Relaxed point defects in Ag3SbSe2S2 (C2)

Each is one defect in a periodic cell, named by the atoms that it adds and removes. Nearby atoms may have rearranged, and its site needn't be the most stable one. Unless it was free, the lattice is the bulk crystal's, which may come from another functional.

One interstitial S atom (Ag18S13Sb6Se12, charge +2), loosely relaxed in r2SCAN+rVV10:
49
Lattice="3.5941 -8.5355 5.2647 3.5941 8.5355 5.2647 -5.4537 0 11.0233" pbc="T T T"
S 0.402 -1.423 1.851
S 1.871 4.37 2.882
Ag 1.514 -0.299 3.805
Se -0.389 1.574 4.491
Ag 2.218 6.115 4.746
Ag 3.527 3.316 5.323
Ag 3.448 -8.022 5.395
Se 1.276 -1.354 6.171
Se 1.299 4.427 6.366
Ag -0.673 -3.255 6.948
Ag -0.658 2.445 6.89
S 3.99 1.539 7.13
S 3.789 -3.743 7.22
S -2.155 -1.301 7.41
Sb 2.215 0.194 7.986
Sb 2.065 -5.461 8.063
Sb 2.251 5.891 8.214
S 0.474 1.555 8.889
S 0.314 -4.194 9.015
Ag 5.146 2.397 9.155
Ag -1.227 -0.178 9.43
Se 3.167 -1.367 9.769
Se 3.223 4.283 9.896
Se -3.331 1.46 10.178
Ag 0.928 -2.318 10.769
Ag 0.987 -7.942 10.881
Ag 0.965 3.257 10.862
Se -1.18 4.715 11.302
Se 4.8 1.507 11.525
Se -1.377 -1.432 11.67
Ag 2.94 -0.453 12.159
Ag -2.651 2.831 12.209
Ag -3.39 -3.246 12.274
S 1.244 -4.297 12.564
S 1.315 1.433 12.651
Sb -0.511 0.129 13.446
Sb -0.437 5.999 13.409
Sb -0.538 -5.526 13.569
Ag 2.328 -2.757 14.055
S 4.142 -1.157 14.25
S -2.381 -4.224 14.342
S -2.266 1.474 14.311
Ag 2.28 2.488 14.674
Se 0.227 4.299 15.165
Se 0.327 -1.381 15.275
Ag -2.037 -2.256 15.987
Se 2.249 1.46 17.003
Ag 0.128 -0.247 17.537
S 1.491 -0.989 19.482

One interstitial S atom (Ag18S13Sb6Se12, charge +1, atomic moments summing to 0.7 μB), loosely relaxed in r2SCAN+rVV10:
49
Lattice="3.5941 -8.5355 5.2647 3.5941 8.5355 5.2647 -5.4537 0 11.0233" pbc="T T T"
S 0.52 -1.279 2.334
Ag 1.793 -0.079 4.212
Se -0.448 1.583 4.622
S 2.774 -6.963 5.172
Se 1.368 -1.356 6.345
Se 1.368 4.393 6.304
Ag -0.669 -3.153 6.943
S 3.88 1.572 6.994
Ag -0.664 2.558 6.973
S 4.009 -4.062 7.26
S -2.31 -1.304 7.308
Sb 2.23 0.252 8.101
Sb 2.241 5.869 8.175
Sb 2.207 -5.201 8.311
Ag 5.216 2.922 8.515
S 0.405 1.497 8.944
S 0.332 -3.975 9.075
Ag 5.215 -3.092 9.262
Ag -1.251 -0.367 9.324
Se 3.219 -1.239 9.895
Se 3.13 4.255 9.907
Se -3.04 1.64 9.97
Ag 0.864 -7.868 10.834
Ag 0.832 3.334 10.766
Ag 0.906 -2.125 10.853
Se -1.413 -1.232 11.73
Se 4.662 1.864 11.71
Se -1.454 4.196 11.67
Ag 2.937 -0.363 12.283
Ag -3.743 2.449 12.311
Ag -3.469 -3.057 12.355
S 1.41 -4.014 12.632
S 1.36 1.572 12.682
Sb -0.449 5.798 13.353
Sb -0.365 -5.308 13.54
Sb -0.513 0.33 13.5
S 4.094 -1.273 14.273
S -2.309 1.711 14.282
S -2.125 -3.884 14.368
Ag 2.474 -3.122 14.721
Ag 2.428 2.549 14.694
Se 0.433 -1.235 15.259
Se 0.431 4.427 15.313
Ag -1.87 3.524 16.192
Ag -1.74 7.761 16.324
Ag -1.776 -2.192 16.376
Se 2.23 1.65 17.081
Ag 0.141 -0.125 17.54
S 1.306 -1.382 19.335

Ag in place of one Sb atom (Ag19S12Sb5Se12), loosely relaxed in r2SCAN+rVV10:
48
Lattice="3.5941 -8.5355 5.2647 3.5941 8.5355 5.2647 -5.4537 0 11.0233" pbc="T T T"
S 0.484 -1.244 1.861
Ag 1.616 -0.345 3.922
Se -0.196 1.625 4.461
Ag 3.46 3.383 5.278
Se 1.531 -1.543 6.219
Se 1.301 4.474 6.316
Ag -0.618 2.517 6.822
Ag -0.812 -3.134 6.855
S 4.026 1.545 7.078
S -2.51 -1.281 7.253
Ag 1.24 -5.029 7.65
Sb 2.279 0.177 7.956
Sb 2.274 6.036 8.048
S 3.599 -5.201 8.257
S 0.46 1.435 8.841
Ag 5.094 -3.343 9.039
S 0.066 -3.602 9.112
Ag 5.085 2.445 9.15
Ag -1.321 -0.326 9.216
Se 3.256 -1.373 9.762
Se 3.101 4.375 9.804
Se -3.195 1.541 10.098
Ag 0.93 -7.547 10.395
Ag 0.826 3.335 10.748
Ag 1.12 -2.216 10.937
Se 5.004 1.484 11.469
Se -1.212 -1.217 11.701
Se -1.51 4.251 11.76
Ag 3.037 -0.213 12.026
Ag -3.192 -2.965 12.488
Ag -3.671 2.454 12.467
S 1.444 1.641 12.694
S 1.406 -4.154 12.764
Sb -0.444 -5.437 13.544
Sb -0.385 0.335 13.504
Sb -0.564 5.858 13.489
S 4.062 -1.183 14.172
S -2.22 1.536 14.387
S -2.281 -4.2 14.463
Ag 2.393 2.874 14.697
Ag 2.576 -3.138 14.773
Se 0.563 -1.235 15.259
Se 0.248 4.411 15.424
Ag -1.753 -2.172 15.989
Ag -1.88 -8.04 16.187
Se 2.313 1.548 16.977
Ag 0.259 -0.253 17.632
S 1.185 -1.429 19.627

Ag in place of one Sb atom (Ag19S12Sb5Se12, charge +2), relaxed in r2SCAN+rVV10:
48
Lattice="3.5941 -8.5355 5.2647 3.5941 8.5355 5.2647 -5.4537 0 11.0233" pbc="T T T"
S 0.4 -1.316 1.816
Ag 1.305 -0.233 3.851
Se -0.46 1.535 4.609
Ag 3.397 -8.151 5.098
Ag 3.271 3.189 5.117
Ag 3.328 -2.421 5.233
Se 1.216 4.435 6.144
Se 1.201 -1.278 6.179
Ag -0.594 2.492 6.943
S 3.879 -4.14 6.962
S 3.957 1.571 7.089
Ag -0.519 -3.155 7.155
S -2.249 -1.336 7.529
Ag 2.229 -5.507 8.023
Sb 2.23 0.229 8.028
Sb 2.244 5.869 8.015
Ag 4.933 -3.211 8.908
S 0.58 -4.122 9.048
S 0.513 1.563 8.996
Ag 5.019 2.527 9.156
Ag -1.482 0.104 9.435
Se 3.23 -1.3 9.859
Se 3.235 4.469 9.923
Se -3.421 1.622 10.299
Ag 1.086 -2.441 10.825
Ag 1.094 -8.093 10.927
Ag 1.194 3.184 10.95
Se 4.989 1.492 11.454
Se -1.174 -1.39 11.58
Se -1.096 4.361 11.602
Ag 3.22 -0.271 12.199
Ag -3.267 -2.94 12.356
Ag -3.199 3.072 12.602
S 1.368 -4.236 12.807
S 1.398 1.364 12.823
Sb -0.508 -5.508 13.534
Sb -0.502 0.085 13.519
Sb -0.502 5.881 13.524
S -2.363 1.414 14.224
S -2.369 -4.231 14.274
S 4.128 -1.288 14.259
Ag 2.241 3.043 14.408
Ag 2.239 -2.807 14.64
Se 0.114 4.307 15.391
Se 0.14 -1.358 15.494
Se 2.426 1.63 16.759
Ag 0.493 0.105 17.653
S 1.225 -1.378 19.543

Ag in place of one Sb atom (Ag19S12Sb5Se12, charge +1, atomic moments summing to 0.8 μB), loosely relaxed in r2SCAN+rVV10:
48
Lattice="3.5941 -8.5355 5.2647 3.5941 8.5355 5.2647 -5.4537 0 11.0233" pbc="T T T"
S 0.442 -1.205 1.843
Ag 1.576 -0.352 3.899
Se -0.138 1.677 4.488
Ag 3.426 -8.152 5.091
Ag 3.43 3.372 5.27
Se 1.49 -1.551 6.199
Se 1.297 4.551 6.23
Ag -0.831 -3.078 6.857
Ag -0.572 2.62 6.859
S 3.992 1.533 7.055
S -2.501 -1.24 7.299
Ag 1.186 -5.117 7.682
Sb 2.27 0.144 7.943
Sb 2.268 6.029 8.049
S 3.568 -5.249 8.195
Ag 5.07 -3.418 8.846
S 0.473 1.442 8.831
S 0.029 -3.638 9.106
Ag 5.015 2.389 9.149
Ag -1.48 -0.109 9.261
Se 3.261 -1.435 9.74
Se 3.171 4.405 9.815
Ag 0.987 -7.488 10.297
Se -3.361 1.582 10.254
Ag 0.976 3.228 10.733
Ag 1.115 -2.266 10.877
Se 4.917 1.415 11.452
Se -1.148 -1.211 11.662
Se -1.313 4.254 11.718
Ag 2.979 -0.273 11.984
Ag -3.119 -2.792 12.566
Ag -3.408 2.877 12.579
S 1.369 -4.152 12.801
S 1.455 1.579 12.763
Sb -0.388 0.281 13.547
Sb -0.497 5.846 13.52
Sb -0.449 -5.486 13.564
S 4.077 -1.163 14.16
S -2.348 -4.29 14.401
S -2.208 1.512 14.409
Ag 2.551 -3.05 14.738
Ag 2.315 2.897 14.735
Se 0.472 -1.292 15.326
Se 0.245 4.444 15.513
Ag -1.863 -2.293 15.903
Se 2.412 1.487 16.97
Ag 0.319 -0.17 17.674
S 1.172 -1.514 19.591
